Relaxed surfaces of Eu3GaO (Pm-3m)

Miller indices refer to the conventional cell with roughly a = 5.0 Å. A slab's termination, or an adsorbate's site, needn't be the most stable one. Unless it was free, the lattice is the bulk crystal's, which may come from another functional.

A (100) slab (6 Eu, 2 Ga and 2 O atoms, net moment 42.8 μB), relaxed in RPBE with the first 5 atoms held:
10
Lattice="5.041 0 0 0 5.041 0 0 0 23.0215" pbc="T T F"
Eu 2.521 2.521 6.43
Ga 0 0 6.981
Eu 2.521 0 9.001
Eu 0 2.521 9.001
O 2.521 2.521 9.001
Eu 2.521 2.521 11.508
Ga 0 0 11.596
O 2.521 2.521 13.93
Eu 2.521 0 14.041
Eu 0 2.521 14.041

A (100) slab (6 Eu, 2 Ga and 2 O atoms, net moment 43 μB), relaxed in RPBE with the first 5 atoms held:
10
Lattice="5.041 0 0 0 5.041 0 0 0 23.0215" pbc="T T F"
Eu 2.521 0 6.473
Eu 0 2.521 6.473
O 2.521 2.521 6.586
Ga 0 0 9.001
Eu 2.521 2.521 9.001
Eu 2.521 0 11.476
Eu 0 2.521 11.476
O 2.521 2.521 11.586
Ga 0 0 13.516
Eu 2.521 2.521 14.066

A (100) slab with N added as an adsorbate (6 Eu, 2 Ga, 1 N and 2 O atoms, net moment 42.6 μB), relaxed in RPBE with the first 5 atoms held:
11
Lattice="5.041 0 0 0 5.041 0 0 0 23.0215" pbc="T T F"
Eu 2.521 0 6.473
Eu 0 2.521 6.473
O 2.521 2.521 6.586
Ga 0 0 9.001
Eu 2.521 2.521 9.001
Eu 2.434 4.979 11.487
Eu 5.018 2.248 11.593
O 2.565 2.549 11.558
N 1.33 0.54 13.445
Ga 4.77 4.695 13.82
Eu 2.321 2.49 14.113

A (100) slab with N added as an adsorbate (6 Eu, 2 Ga, 1 N and 2 O atoms, net moment 42.3 μB), relaxed in RPBE with the first 5 atoms held:
11
Lattice="5.041 0 0 0 5.041 0 0 0 23.0215" pbc="T T F"
Eu 2.521 2.521 6.43
Ga 0 0 6.981
Eu 2.521 0 9.001
Eu 0 2.521 9.001
O 2.521 2.521 9.001
Eu 2.521 2.522 11.496
Ga 0 0.001 11.685
N 0 0 13.775
O 2.521 2.521 13.913
Eu 2.521 0.001 14.035
Eu 0 2.522 14.035

A (100) slab (9 Eu, 3 Ga and 3 O atoms, net moment 64.8 μB), relaxed in r2SCAN with the first 5 atoms held:
15
Lattice="4.9456 0 0 0 4.9456 0 0 0 27.824" pbc="T T F"
Eu 2.473 0 12.676
Eu 0 2.473 12.676
O 2.473 2.473 12.676
Ga 0 0 15.148
Eu 2.473 2.473 15.148
Eu 2.473 0 7.687
Eu 0 2.473 7.687
O 2.473 2.473 7.806
Ga 0 0 10.135
Eu 2.473 2.473 10.196
Eu 2.473 0 17.548
Eu 0 2.473 17.548
O 2.473 2.473 17.666
Ga 0 0 19.612
Eu 2.473 2.473 20.132

A (110) slab (9 Eu, 3 Ga and 3 O atoms, net moment 64.2 μB), relaxed in r2SCAN with the first 7 atoms held:
15
Lattice="4.9456 0 0 0 6.9942 0 0 0 25.9512" pbc="T T F"
Eu 2.473 1.749 11.227
Eu 2.473 5.246 11.227
Ga 0 0 12.976
Eu 0 3.497 12.976
O 2.473 3.497 12.976
Eu 2.473 1.749 14.724
Eu 2.473 5.246 14.724
Eu 2.473 4.698 8.011
Eu 0 0.186 9.209
O 2.473 6.691 9.359
Ga 0 3.614 9.803
Ga 0 3.614 16.148
O 2.473 6.691 16.592
Eu 0 0.186 16.742
Eu 2.473 4.698 17.94

A (211) slab (18 Eu, 6 Ga and 6 O atoms, net moment 131.1 μB), relaxed in r2SCAN with the first 12 atoms held:
30
Lattice="6.9942 0 0 0 8.5661 0 0 0 27.5742" pbc="T T F"
Eu 1.749 2.855 11.768
Eu 5.246 2.855 11.768
O 0 1.428 12.778
Ga 0 5.711 12.778
Eu 3.497 5.711 12.778
Eu 1.749 0 13.787
Eu 5.246 0 13.787
Eu 0 2.855 14.797
Ga 3.497 2.855 14.797
O 3.497 7.138 14.797
Eu 1.749 5.711 15.806
Eu 5.246 5.711 15.806
Eu 0.001 0.056 7.277
Eu 3.497 2.341 8.807
O 0.001 7.061 8.845
Ga 0 2.742 9.066
Eu 1.769 5.65 9.508
Eu 5.226 5.65 9.509
O 3.497 4.153 10.615
Eu 0 8.484 10.77
Ga 3.498 8.453 10.973
Ga 0.001 0.113 16.601
Eu 3.497 0.082 16.804
O 0 4.413 16.959
Eu 1.729 2.916 18.066
Eu 5.266 2.916 18.066
Ga 3.497 5.824 18.509
O 3.498 1.505 18.73
Eu 0 6.225 18.768
Eu 3.498 8.51 20.297

A (221) slab (42 Eu, 14 Ga and 14 O atoms, net moment 302.7 μB), relaxed in r2SCAN with the first 24 atoms held:
70
Lattice="11.0587 0 0 -4.4235 13.2705 0 0 0 26.9998" pbc="T T F"
Eu 7.741 2.58 11.851
Ga 6.635 5.898 11.851
Eu 5.529 9.216 11.851
Ga 4.423 12.533 11.851
Eu 5.529 0 12.676
O -1.106 3.318 12.676
Eu 4.423 3.318 12.676
Eu 3.318 6.635 12.676
O -3.318 9.953 12.676
Eu 2.212 9.953 12.676
Ga 2.212 0.737 13.5
Eu 1.106 4.055 13.5
Ga 0 7.372 13.5
Eu -1.106 10.69 13.5
Eu 9.953 1.474 14.324
O 3.318 4.792 14.324
Eu 8.847 4.792 14.324
Eu 7.741 8.11 14.324
O 1.106 11.427 14.324
Eu 6.635 11.427 14.324
Ga 6.635 2.212 15.148
Eu 5.529 5.529 15.148
Ga 4.423 8.847 15.148
Eu 3.318 12.165 15.148
Eu 10.079 0.01 8.242
Eu 0.28 4.903 8.182
Eu -1.977 11.599 8.159
O 3.624 12.397 8.161
Eu 8.016 6.47 8.36
Ga 8.702 3.177 8.934
Ga 6.593 9.586 8.917
Eu 6.533 0.441 9.109
Eu 3.43 10.459 9.201
O 1.255 0.075 9.326
O -0.952 6.736 9.327
Eu 4.347 7.055 9.334
Eu 5.502 3.757 9.373
Eu 3.205 1.202 10.126
Eu 1.02 7.885 10.085
Ga 2.344 4.529 10.469
Ga 0.114 11.172 10.47
Eu 0.022 2.036 10.881
Eu -2.167 8.68 10.894
O 5.503 1.923 10.983
O 3.319 8.456 10.992
Eu -1.216 5.342 11.23
Eu -3.523 11.962 11.18
Eu 2.21 6.485 15.767
Eu 0.039 13.143 15.815
O 7.715 6.347 16.014
O 5.542 12.884 16.005
Eu 3.189 3.09 16.124
Eu 0.949 9.718 16.107
Ga -0.156 3.708 16.523
Ga -2.38 10.328 16.535
Eu 1.112 0.54 16.885
Eu -1.09 7.138 16.891
Eu 6.609 7.816 17.626
O 3.352 0.765 17.675
O 1.166 7.451 17.665
Eu 5.571 11.157 17.671
Eu 8.712 1.16 17.8
Eu 7.762 4.538 17.887
Ga 4.411 5.424 18.07
Ga 2.237 11.853 18.079
Eu 2.994 8.494 18.632
Eu 5.22 2.02 18.743
O 7.365 2.574 18.832
Eu 1.278 5.244 18.82
Eu -0.976 11.922 18.836
